Relaxed structures: AlCd on amorphous SiO2

The learned potential PET-MAD made the oxide and the electrode by melting and quenching. DFT then relaxed the atoms toward forces of 0.1 eV/Å.

A periodic stack of oxide and electrode (Al32Cd31O68Si34), relaxed in r2SCAN:
165
Lattice="10.5 0 0 0 10.5 0 0 0 26.362" pbc="T T T"
Si 5.438 0.9 0.003
O 1.959 3.098 0.044
Si 2.251 7.223 0.162
O 6.526 7.518 0.24
Si 5.088 8.331 0.3
O 8.995 8.712 0.265
O 4.003 1.502 0.409
O 1.777 5.687 0.426
O 8.374 2.985 0.675
Si 7.929 7.804 1.045
Si 2.855 2.366 1.142
O 6.503 1.145 1.196
O 1.865 8.233 1.376
O 8.75 6.497 1.631
Si 7.815 1.886 1.794
O 4.753 8.648 1.851
O 1.811 1.437 1.953
O 8.917 0.749 2.189
O 3.524 3.411 2.197
O 7.413 8.576 2.365
Si 1.595 8.721 2.913
Si 5.904 8.711 2.946
O 0.01 9.182 2.948
O 7.364 2.55 3.225
Si 9.009 6.091 3.167
Si 1.746 1.058 3.529
O 2.369 10.031 3.532
Si 9.593 10.455 3.455
O 10.211 5.024 3.638
O 5.899 10.116 3.715
Si 3.554 3.436 3.823
O 7.639 5.532 3.837
O 2.154 7.452 3.784
O 5.625 7.468 3.923
O 0.218 0.972 4.082
O 2.543 2.238 4.326
O 5.017 3.032 4.349
O 3.201 4.951 4.325
O 9.582 7.18 4.305
Si 6.539 2.598 4.635
O 8.441 10.07 4.568
Si 2.723 6.404 4.892
Si 6.866 10.2 5.024
Si 10.347 5.917 5.053
Si 7.566 5.249 5.441
O 6.633 1.222 5.517
Si 5.541 7.493 5.532
O 7.153 3.719 5.636
O 1.307 6.059 5.711
O 3.945 7.092 5.774
O 6.24 8.955 5.955
O 9.131 5.377 6.098
O 6.517 6.304 6.094
Al 9.355 5.228 8.261
Cd 9.707 10.418 8.71
Al 9.767 7.688 8.804
Cd 9.973 2.757 9.078
Cd 6.592 6.708 9.054
Cd 5.205 9.721 9.094
Cd 1.567 5.937 9.198
Cd 4.335 4.91 9.287
Cd 5.014 2.2 9.439
Al 7.272 3.969 9.442
Cd 1.698 8.912 9.393
Al 2.321 3.077 9.8
Al 7.502 1.201 9.894
Al 3.988 7.468 9.983
Al 7.63 8.95 10.072
Al 3.125 0.497 10.301
Al 8.913 6.028 10.799
Cd 0.516 0.966 11.178
Al 10.002 8.613 11.302
Cd 0.702 4.416 11.526
Al 6.3 5.133 11.653
Cd 8.731 3.035 11.81
Cd 3.712 3.919 12.013
Cd 5.293 9.635 11.992
Cd 2.092 7.973 12.07
Cd 5.992 2.072 12.205
Cd 8.322 0.068 12.427
Al 7.462 7.559 12.58
Al 4.604 6.924 12.73
Al 2.888 0.956 12.92
Al 10.255 6.612 13.163
Al 2.293 5.699 13.646
Cd 7.915 5.071 13.98
Al 0.152 1.306 14.066
Al 3.449 9.108 14.205
Al 7.923 2.356 14.513
Al 2.685 3.087 14.494
Cd 0.024 3.966 14.485
Cd 0.486 9 14.472
Al 5.235 1.041 14.596
Cd 5.277 4.187 14.659
Cd 6.11 8.744 14.867
Al 8.634 7.473 15.208
Cd 8.452 10.393 15.345
Al 4.06 6.781 15.527
Al 2.349 0.659 15.636
Al 1.571 5.824 16.261
Cd 6.518 6.107 16.64
Al 2.405 8.572 16.667
Al 4.281 2.287 16.809
Cd 9.227 5.121 16.802
Al 5.903 0.215 17.081
Cd 6.958 3.098 17.118
Cd 1.649 3.151 17.198
Cd 0.214 0.131 17.393
Cd 10.365 7.742 17.45
Al 7.654 8.597 17.471
Cd 4.005 4.887 17.648
Al 4.827 8.292 17.847
Al 3.425 0.085 17.979
Cd 9.632 2.695 18.156
Al 8.068 0.589 18.415
Cd 2.326 6.866 19.026
O 3.038 0.017 19.668
O 7.805 0.348 20.429
Si 4.811 8.39 20.41
O 9.955 9.131 20.521
O 4.786 4.47 20.641
O 3.039 2.411 20.727
O 5.602 9.845 20.816
O 5.653 2.061 20.938
Si 2.795 0.829 21
O 5.639 7.017 20.966
Si 6.364 0.676 21.292
Si 4.401 3.045 21.323
Si 8.589 9.641 21.281
O 1.288 0.513 21.5
Si 5.257 5.639 21.683
O 3.674 8.476 21.657
Si 0.331 9.777 21.781
O 7.591 8.522 21.856
O 3.771 0.475 22.286
O 9.459 10.376 22.469
O 6.458 4.908 22.591
O 3.979 5.838 22.704
O 0.94 8.596 22.694
O 7.01 0.86 22.793
O 4.093 3.263 22.914
Si 3.993 9.471 22.899
Si 6.907 8.327 23.345
O 5.519 9.197 23.44
Si 3.787 4.62 23.772
O 6.428 6.927 23.946
O 2.909 9.413 24.13
Si 6.467 5.334 24.191
O 8.225 8.607 24.228
Si 1.385 8.853 24.235
Si 7.431 1.389 24.279
O 8.386 2.702 24.325
O 2.302 4.662 24.42
O 5.046 4.801 24.824
O 0.184 9.753 24.894
O 6.016 1.64 25.042
O 8.28 0.391 25.241
O 7.694 4.938 25.192
O 1.436 7.547 25.162
Si 9.104 9.512 25.216
Si 8.719 3.707 25.577
O 10.274 4.255 25.554
Si 1.396 4.455 25.77
O 5.285 9.811 26.035
O 3.845 7.422 26.168

A periodic stack of oxide and electrode (Al32Cd31O68Si34), relaxed in r2SCAN:
165
Lattice="10.5 0 0 0 10.5 0 0 0 27.3166" pbc="T T T"
O 3.607 0.577 0.229
O 1.35 6.441 0.21
O 2.709 4.162 0.642
O 5.284 9.119 0.981
Si 6.695 8.357 1.125
O 10.088 8.191 1.284
Si 4.271 10.281 1.447
Si 0.518 6.892 1.537
O 7.843 9.43 1.475
O 1.627 1.98 1.906
O 10.123 5.582 1.918
O 9.988 0.28 2.051
Si 2.48 3.377 2.06
O 3.022 9.491 2.116
Si 9.3 9.318 2.163
O 5.074 0.878 2.32
O 6.577 7.217 2.303
Si 0.275 1.529 2.722
O 1.506 7.373 2.743
O 9.915 2.935 2.815
O 3.862 3.094 2.812
O 1.61 4.339 3.024
Si 10.494 4.453 3.037
O 4.054 7.187 3.05
Si 2.811 8.238 3.118
Si 4.715 1.909 3.513
Si 5.548 7.573 3.506
O 9.117 8.797 3.693
O 5.698 9.214 3.785
O 0.684 0.953 4.182
O 5.991 2.643 4.175
O 10.061 5.093 4.423
O 3.848 1.039 4.585
O 2.771 8.936 4.576
O 7.476 4.857 4.947
O 5.833 7.272 5.104
Si 8.956 8.679 5.309
Si 6.844 3.373 5.353
Si 5.965 8.918 5.393
Si 3.369 10.216 5.399
Si 8.91 5.441 5.483
O 8.158 2.434 5.626
Si 0.559 0.519 5.742
O 8.989 7.075 5.727
O 7.49 9.246 5.822
O 10.095 9.685 5.924
O 4.731 9.65 6.182
O 2.074 0.169 6.282
O 0.028 1.84 6.521
O 5.976 3.525 6.685
O 9.329 4.474 6.768
Si 9.194 2.751 6.871
Al 5.963 3.343 8.407
Cd 8.336 2.102 9.109
Cd 9.078 5.121 9.193
Cd 4.675 0.906 9.273
Cd 7.694 7.578 9.512
Al 1.279 4.591 9.593
Cd 2.509 9.104 9.581
Al 7.112 10.218 9.615
Al 0.473 7.124 9.722
Cd 3.741 3.751 9.836
Al 5.778 5.651 9.929
Cd 1.889 1.452 10.024
Cd 10.008 9.761 9.996
Al 3.008 6.48 10.456
Cd 5.161 8.117 11.037
Cd 7.442 3.892 11.215
Cd 10.344 3.069 11.258
Al 8.342 1.143 11.596
Cd 9.148 6.363 11.954
Cd 5.735 0.309 12.09
Al 0.955 8.161 12.079
Cd 8.02 8.898 12.082
Al 3.154 9.92 12.14
Al 1.362 5.228 12.208
Cd 3.543 2.181 12.345
Cd 0.567 0.541 12.428
Cd 4.858 4.708 12.473
Al 3.258 6.997 13.251
Cd 6.611 6.812 13.543
Cd 6.549 2.577 13.58
Cd 9.034 4.163 13.742
Al 1.241 2.965 13.841
Al 8.197 0.378 14.156
Al 9.632 8.637 14.317
Cd 4.787 8.976 14.386
Al 1.851 9.183 14.418
Al 0.714 6.567 14.48
Al 2.833 4.858 14.834
Cd 3.863 2.301 15.233
Cd 0.202 0.82 15.267
Cd 5.867 4.707 15.332
Al 8.578 6.316 15.563
Al 7.252 8.717 15.716
Cd 6.152 0.729 15.925
Al 8.38 2.595 15.93
Al 0.199 4.313 16.042
Al 2.919 7.327 16.162
Al 9.688 8.636 17.186
Cd 1.955 9.876 17.197
Cd 1.772 2.351 17.36
Al 4.933 6.145 17.567
Cd 4.805 8.873 17.588
Al 4.124 0.992 17.706
Al 2.341 5.119 17.678
Al 7.297 4.686 17.793
Cd 9.808 0.737 17.971
Al 9.7 6.014 17.971
Al 7.284 7.359 18.127
Cd 4.632 3.538 18.201
Al 7.104 2.075 18.295
Al 7.354 9.936 18.32
Al 9.652 3.377 18.379
Cd 1.372 7.482 18.524
O 0.009 3.506 20.187
O 2.377 2.467 20.952
O 4.853 1.255 21.174
Si 0.8 2.415 21.243
O 5.999 5.981 21.171
O 0.238 0.905 21.3
O 10.479 8.632 21.397
Si 10.083 4.498 21.516
O 8.478 4.563 21.499
Si 3.818 2.454 21.675
O 4.492 3.901 21.698
O 0.172 5.979 21.826
Si 7.427 5.722 21.961
O 8.311 7.072 22.037
Si 9.906 7.356 22.247
Si 0.12 10.058 22.21
Si 5.176 5.191 22.385
O 0.35 3.41 22.475
Si 4.788 0.592 22.684
O 4.069 9.647 22.791
O 1.447 9.96 23.13
O 9.245 10.102 23.095
O 3.707 1.777 23.171
O 6.598 5.049 23.236
O 4.056 5.882 23.292
O 6.159 0.672 23.53
O 10.055 7.779 23.834
Si 2.807 9.421 23.817
O 2.7 7.864 24.223
Si 9.091 9.02 24.33
O 7.643 8.328 24.523
O 10.336 1.935 24.644
Si 3.757 6.711 24.658
O 5.149 7.413 25.123
O 3.146 10.254 25.142
Si 6.272 0.816 25.159
O 7.742 1.408 25.543
Si 6.426 8.283 25.6
O 9.495 9.956 25.609
Si 9.34 1.097 25.686
O 4.981 1.672 25.653
O 3.103 5.714 25.762
O 6.058 9.847 25.798
O 2.269 2.075 25.894
Si 0.733 2.569 25.905
Si 3.504 1.051 26.033
O 0.873 4.183 26.101
Si 2.015 5.125 26.834
O 10.16 1.804 26.95
O 6.965 7.672 26.998

A periodic stack of oxide and electrode (Al32Cd31O68Si34), relaxed in r2SCAN:
165
Lattice="10.5 0 0 0 10.5 0 0 0 27.7727" pbc="T T T"
O 2.66 7.269 0.009
Si 2.171 5.781 0.351
O 10.419 2.546 0.534
Si 0.698 9.976 0.514
O 0.661 5.926 0.946
Si 9.993 7.054 0.892
O 0.147 8.519 0.868
O 3.063 4.928 1.422
O 5.641 8.813 1.448
Si 3.17 3.294 1.515
O 0.713 0.414 1.828
Si 0.444 2.01 1.991
O 8.945 7.062 2.11
O 4.491 2.695 2.208
O 1.844 2.763 2.29
O 6.283 0.717 2.599
Si 6.049 9.599 2.802
O 9.801 2.24 3.115
Si 5.485 1.987 3.262
O 7.462 8.938 3.365
Si 8.572 7.734 3.531
O 4.674 9.465 3.685
O 6.402 3.17 3.898
O 10.031 8.006 4.281
O 7.867 6.571 4.399
O 2.292 0.491 4.536
O 4.709 1.339 4.538
O 9.493 4.396 4.543
Si 9.606 2.772 4.641
O 3.684 4.447 4.686
Si 3.839 10.462 4.688
O 1.442 5.992 4.986
O 0.422 2.292 5.421
O 8.207 2.329 5.443
Si 8.644 5.523 5.35
Si 0.405 7.2 5.438
Si 6.852 3.306 5.465
Si 2.953 5.678 5.525
O 3.656 7.118 5.699
Si 1.674 1.325 5.849
Si 3.886 3.545 6.088
O 7.427 4.718 6.057
O 3.796 9.672 6.097
O 2.914 2.303 6.312
O 9.71 6.381 6.252
O 1.358 8.217 6.254
O 5.468 3.161 6.351
Si 2.994 8.34 6.637
O 1.259 0.385 7.036
O 3.218 4.819 6.953
Cd 7.768 1.035 8.633
Cd 6.063 6.384 8.72
Cd 0.166 0.738 8.781
Cd 3.592 8.11 9.064
Al 6.433 9.11 9.239
Cd 9.413 3.453 9.273
Cd 6.507 3.596 9.656
Cd 8.919 6.301 9.666
Al 9.061 9.057 9.762
Cd 2.581 5.421 9.993
Cd 2.816 0.359 10.221
Al 5.557 1.011 10.291
Cd 1 7.806 10.45
Al 1.237 2.856 10.569
Al 3.896 3.014 10.829
Al 4.786 8.97 11.336
Cd 5.079 5.482 11.396
Al 0.178 5.174 11.534
Al 6.994 7.369 11.49
Cd 10.479 0.207 11.561
Al 7.391 10.011 11.681
Cd 7.925 4.738 12.041
Al 7.276 2.085 12.236
Cd 9.443 8.138 12.53
Cd 2.32 9.309 12.612
Cd 10.008 2.687 12.812
Cd 2.434 1.705 12.893
Cd 2.801 4.752 13.094
Al 5.251 0.323 13.244
Al 5.031 3.018 13.358
Al 1.219 6.914 13.365
Cd 4.321 7.358 13.533
Cd 8.568 0.303 14.1
Al 9.772 5.118 14.332
Cd 7.143 8.184 14.292
Cd 6.369 5.3 14.437
Cd 0.852 0.344 14.842
Cd 1.25 3.216 15.174
Al 10.023 7.858 15.221
Al 3.865 1.429 15.305
Cd 7.28 2.636 15.258
Al 2.315 8.508 15.378
Al 4.976 9.399 15.542
Al 4.008 4.165 15.697
Al 1.685 5.887 15.889
Al 8.198 6.124 16.329
Al 4.52 6.754 16.298
Al 9.528 3.745 16.858
Cd 8.82 1.039 17.099
Cd 7.755 8.955 17.144
Al 0.338 9.582 17.343
Cd 5.882 0.909 17.39
Al 0.972 1.777 17.532
Al 2.963 10.397 17.508
Cd 6.459 3.749 17.827
Al 10.409 6.93 17.768
Al 3.566 2.588 17.864
Al 2.418 7.66 18.024
Al 4.956 8.676 18.176
Cd 1.262 4.462 18.539
Al 6.46 6.575 18.454
Cd 3.999 5.31 18.784
Al 8.74 5.322 18.854
O 7.256 1.789 20.848
O 9.631 3.014 21.137
O 9.759 0.328 21.337
Si 8.805 1.65 21.484
O 10.254 8.13 21.6
O 0.326 5.399 21.811
Si 10.029 4.053 22.316
O 5.665 0.336 22.352
Si 6.608 1.663 22.395
Si 10.018 9.564 22.368
Si 0.329 6.887 22.505
O 8.156 1.649 22.992
O 1.815 7.326 23.005
O 8.721 4.591 23.144
O 8.639 9.45 23.202
O 5.79 2.714 23.348
O 3.577 9.295 23.275
O 0.871 9.737 23.302
O 0.391 3.155 23.367
Si 4.932 10.105 23.625
O 9.859 6.814 23.811
Si 2.118 8.747 23.759
O 6.127 9.142 24.195
Si 9.093 5.525 24.435
Si 7.704 9.497 24.507
O 4.496 0.824 24.621
Si 5.096 2.34 24.794
Si 0.234 3.224 24.986
O 7.7 0.447 25.197
O 4.029 3.462 25.234
O 10.198 4.723 25.319
O 7.803 5.957 25.3
O 2.167 8.508 25.366
O 1.625 2.769 25.626
O 8.334 8.488 25.575
O 9.681 2.233 25.674
O 6.089 2.249 26.067
Si 2.849 3.507 26.346
Si 7.925 7.169 26.387
Si 7.025 1.028 26.545
O 2.34 4.998 26.706
O 4.398 8.801 26.741
Si 2.822 8.579 26.855
O 10.242 0.166 27.18
Si 9.641 1.669 27.184
O 6.58 7.511 27.193
O 9.144 6.76 27.336
O 6.359 10.276 27.276
O 8.085 1.635 27.588
Si 5.744 8.838 27.617
O 3.221 2.764 27.737
O 2.177 9.822 27.66

A periodic stack of oxide and electrode (Al32Cd31O68Si34), relaxed in r2SCAN:
165
Lattice="10.5 0 0 0 10.5 0 0 0 26.6622" pbc="T T T"
O 6.195 4.568 0.279
Si 7.487 3.589 0.359
Si 4.645 4.978 0.579
O 0.283 2.449 0.73
O 8.849 4.34 0.822
O 2.787 1.566 0.878
O 8.848 9.138 1.262
O 7.262 2.4 1.448
O 0.86 4.939 1.39
O 4.046 3.803 1.51
Si 10.222 3.783 1.464
O 4.46 6.338 1.458
Si 3.483 7.627 1.474
Si 3.66 2.328 1.995
O 2.048 7.211 2.09
O 5 1.454 2.228
O 9.887 6.93 2.207
Si 0.831 6.215 2.394
O 4.134 8.791 2.391
Si 9.264 8.358 2.609
Si 6.474 1.873 2.758
O 9.95 3.536 3.057
O 2.718 2.489 3.304
O 7.333 0.707 3.542
O 7.902 8.3 3.483
O 10.417 9.039 3.518
O 7.155 5.765 3.837
O 6.224 3.027 3.891
O 0.855 5.621 3.914
O 0.604 0.945 3.992
Si 4.394 8.987 3.959
Si 0.008 4.312 4.38
Si 6.979 7.324 4.351
O 5.484 7.892 4.448
O 4.832 10.489 4.396
Si 1.736 2.006 4.477
Si 0.07 10.099 4.72
O 2.994 8.871 4.773
Si 7.762 0.544 5.13
O 0.998 3.285 5.152
O 9.258 4.756 5.317
Si 7.766 5.362 5.327
O 9.125 10.282 5.378
O 2.607 1.154 5.534
Si 6.464 2.897 5.495
O 7.85 2.065 5.699
O 7.619 6.925 5.84
Si 2.622 10.045 5.859
Si 5.141 0.38 5.967
O 1.031 9.709 5.995
O 6.725 4.371 6.095
O 6.657 10.291 6.082
O 5.264 2.004 6.158
O 3.97 10.121 6.838
Cd 2.684 6.648 8.286
Cd 5.483 6.296 8.499
Al 0.036 7.389 8.741
Cd 9.232 2.741 8.847
Cd 7.756 7.812 9.004
Cd 3.807 3.856 9.217
Cd 9.201 10.355 9.161
Cd 0.97 4.51 9.278
Cd 1.435 1.665 9.496
Cd 6.744 4.091 9.815
Al 1.398 9.297 9.92
Al 9.119 5.614 10.273
Cd 6.302 10.014 10.374
Cd 4.119 7.916 10.469
Al 3.521 0.116 10.771
Al 1.56 6.829 10.906
Al 7.849 1.882 11.145
Al 9.649 8.282 11.196
Cd 5.062 2.23 11.343
Al 10.148 0.441 11.836
Cd 10.239 3.264 11.833
Al 2.389 4.396 11.835
Cd 6.998 7.527 11.948
Cd 4.987 5.51 11.951
Al 2.155 1.711 12.357
Al 7.707 4.683 12.404
Al 1.763 9.384 12.67
Al 7.619 10.288 12.833
Cd 10.371 6.008 12.935
Cd 4.662 9.234 12.98
Cd 2.703 6.901 13.502
Cd 6.95 2.435 13.837
Cd 4.191 3.442 13.844
Al 9.599 8.844 13.909
Al 1.373 3.88 14.405
Al 8.071 6.506 14.608
Cd 10.295 1.46 14.705
Al 2.76 1.2 14.847
Al 9.063 4.043 14.771
Al 6.613 8.654 14.843
Cd 5.044 6.033 14.941
Al 7.881 0.358 15.494
Al 0.328 6.765 15.529
Cd 1.218 9.483 15.69
Cd 4.116 9.519 15.793
Al 5.314 1.562 15.961
Al 2.829 7.127 16.398
Al 3.503 3.498 16.52
Cd 6.648 4.043 16.529
Al 8.838 8.429 16.786
Al 6.649 6.899 17.153
Cd 1.474 1.821 17.268
Cd 1.232 4.805 17.306
Al 9.069 5.787 17.282
Cd 9.35 3.06 17.528
Al 9.693 0.293 17.566
Al 6.353 9.568 17.563
Al 7.133 1.497 17.917
Cd 4.392 5.636 18.029
Al 4.14 1.04 18.269
Cd 0.701 7.957 18.375
Cd 3.77 8.645 18.631
Al 1.742 10.434 19.241
O 5.082 4.045 19.76
Si 4.069 2.672 20.141
O 2.524 3.101 20.578
O 7.578 3.043 20.67
O 1.31 0.736 20.759
O 10.269 2.878 21.038
Si 6.098 3.674 21.03
O 8.853 0.674 21.273
Si 1.299 2.259 21.271
O 10.252 8.73 21.33
Si 8.802 2.301 21.466
O 5.053 2.512 21.526
O 8.434 6.568 21.708
O 6.305 4.992 21.948
Si 9.606 10.047 22.148
Si 9.415 7.696 22.322
Si 7.357 5.909 22.757
O 1.537 2.375 22.877
O 8.437 2.522 23.029
O 8.614 9 22.977
O 0.057 0.212 23.28
O 10.312 6.917 23.424
O 6.734 7.188 23.513
O 2.193 4.753 23.657
O 8.087 5.006 23.871
Si 1.34 3.432 24.056
Si 8.675 3.549 24.246
O 3.267 7.066 24.249
O 10.276 3.688 24.424
O 4.994 9.057 24.486
Si 6.314 8.083 24.78
O 1.043 8.757 24.762
Si 0.373 10.226 24.794
Si 2.642 5.708 24.872
Si 0.298 7.324 24.921
Si 4.094 7.96 25.304
O 2.017 3.044 25.473
O 7.865 3.012 25.544
O 1.355 0.651 25.627
O 1.252 6.207 25.572
O 9.507 10.206 25.646
O 7.338 8.877 25.698
O 5.44 7.101 25.758
O 3.696 5.086 25.924
O 9.547 7.547 25.919
Si 8.804 8.934 26.325
Si 1.583 1.935 26.551
O 3.27 8.274 26.656

A periodic stack of oxide and electrode (Al32Cd31O68Si34), relaxed in r2SCAN:
165
Lattice="10.5 0 0 0 10.5 0 0 0 27.5451" pbc="T T T"
O 4.803 3.974 0.19
Si 10.334 5.623 0.374
O 0.46 1.34 0.572
Si 10.021 2.681 0.755
O 3.707 7.582 0.802
O 6.483 9.158 0.87
O 0.058 4.167 1.066
O 10.495 9.271 1.074
O 9.877 6.72 1.484
Si 4.724 4.669 1.635
O 5.97 5.775 1.792
O 3.238 5.281 1.865
O 8.953 2.43 1.961
Si 3.068 6.894 2.107
Si 0.095 8.034 2.127
O 5.481 0.345 2.442
O 1.609 7.523 2.387
Si 6.608 9.634 2.383
O 8.097 10.204 2.69
O 5.302 3.843 2.96
Si 6.438 5.049 3.209
O 7.963 4.53 3.271
Si 8.756 3.125 3.416
O 3.942 7.192 3.405
O 6.332 8.426 3.449
O 9.918 8.572 3.519
Si 4.689 0.592 3.805
Si 9.186 9.991 3.89
O 10.38 0.619 4.06
O 3.323 1.416 4.11
O 10.218 3.237 4.153
Si 5.273 7.454 4.257
O 4.292 9.614 4.339
O 7.889 2.188 4.402
O 6.113 6.052 4.431
O 5.744 1.139 4.892
Si 0.079 1.925 5.06
O 8.306 10.204 5.271
Si 2.875 1.264 5.704
Si 8.088 1.273 5.748
O 1.501 2.054 5.788
O 4.698 7.766 5.799
Si 4.147 9.294 5.942
O 2.755 10.172 6.184
O 9.534 1.768 6.301
Si 5.497 1.117 6.502
O 4.068 1.905 6.657
O 6.997 1.536 6.945
O 5.231 10.061 6.905
Cd 8.581 5.361 7.862
Cd 0.269 7.155 8.497
Cd 3.263 7.326 8.789
Al 4.275 4.619 8.958
Al 1.594 4.781 9.009
Al 6.058 6.614 9.153
Cd 10.338 2.793 9.394
Cd 8.183 8.358 9.452
Al 6.841 4.051 9.555
Cd 4.303 9.977 10.107
Al 4.798 2.253 10.161
Cd 1.585 9.128 10.226
Cd 9.706 0.2 10.338
Cd 2.114 1.306 10.854
Cd 9.616 5.227 10.862
Al 2.958 3.82 11.177
Al 4.416 6.355 11.265
Cd 8.223 2.448 11.412
Cd 1.684 6.387 11.524
Al 7.136 6.14 11.589
Al 6.169 8.628 11.628
Cd 9.834 7.989 11.892
Al 5.873 0.889 12.085
Cd 5.542 3.817 12.403
Cd 0.523 3.238 12.584
Al 8.238 10.311 12.645
Cd 3.221 8.463 12.859
Cd 0.767 10.251 12.955
Al 3.526 0.776 13.491
Al 5.356 6.691 13.641
Cd 8.085 4.523 13.67
Cd 2.904 4.589 13.785
Al 7.885 7.702 13.824
Cd 0.1 6.066 13.954
Al 5.871 9.703 14.217
Al 9.422 1.879 14.308
Cd 6.543 1.991 14.752
Al 8.584 10.066 15.314
Al 1.267 0.852 15.381
Cd 5.364 4.585 15.512
Al 3.636 2.364 15.562
Cd 2.846 6.717 15.579
Al 0.927 3.647 15.725
Cd 0.581 8.617 15.703
Cd 3.486 9.576 15.802
Al 5.65 7.625 16.069
Cd 8.665 4.021 16.494
Al 8.441 7.549 16.458
Al 6.319 10.201 16.842
Al 0.049 6.056 16.906
Al 9.844 1.625 17.222
Al 6.853 5.608 17.632
Al 2.002 2.295 17.809
Cd 7.106 2.097 17.898
Al 4.367 1.127 17.998
Al 1.401 10.296 18.011
Cd 2.193 4.922 18.066
Al 4.405 6.49 18.18
Cd 8.97 9.779 18.262
Cd 4.78 3.762 18.492
Cd 1.773 7.702 18.537
Al 4.29 9.114 18.453
Al 6.792 8.127 18.598
O 7.901 3.822 20.48
O 10.299 5.146 20.815
O 10.344 2.417 20.863
Si 9.453 3.76 21.098
O 1.053 7.623 21.843
O 1.029 10.492 21.813
Si 7.317 4.149 22.026
Si 0.487 6.052 22.033
Si 0.13 1.357 22.092
O 7.205 5.759 22.176
O 8.154 8.195 22.182
O 9.138 0.627 22.288
O 1.635 5.007 22.547
O 5.986 3.425 22.583
O 8.794 3.7 22.642
Si 0.93 9.075 22.669
Si 8.621 9.648 22.833
O 9.757 6.255 23.043
Si 8.217 6.753 22.974
O 0.917 2.39 23.179
O 3.431 3.183 23.428
Si 1.881 3.713 23.535
O 10.015 9.129 23.506
O 7.232 9.972 23.57
Si 4.997 2.902 23.792
O 1.988 9.248 23.879
O 5.343 1.318 24.044
O 7.78 6.635 24.524
Si 6.63 0.514 24.624
O 7.842 1.555 24.962
O 1.633 4.463 24.995
O 5.339 3.666 25.164
O 1.097 7.236 25.176
Si 1.558 8.81 25.39
Si 1.827 5.889 25.78
O 3.403 6.257 25.956
O 6.366 10.176 25.986
Si 7.935 6.342 26.106
O 0.523 9.834 26.145
O 2.904 8.841 26.272
O 5.361 7.867 26.359
Si 8.159 1.778 26.53
Si 5.987 3.853 26.63
O 6.846 5.223 26.56
O 9.33 5.721 26.653
Si 3.841 7.614 26.747
O 7.854 7.856 26.709
O 9.331 2.839 26.83
Si 6.558 8.815 26.864
O 6.813 2.514 27.092
O 8.768 0.368 27.165
O 1.306 5.879 27.311
Si 10.333 10.432 27.506
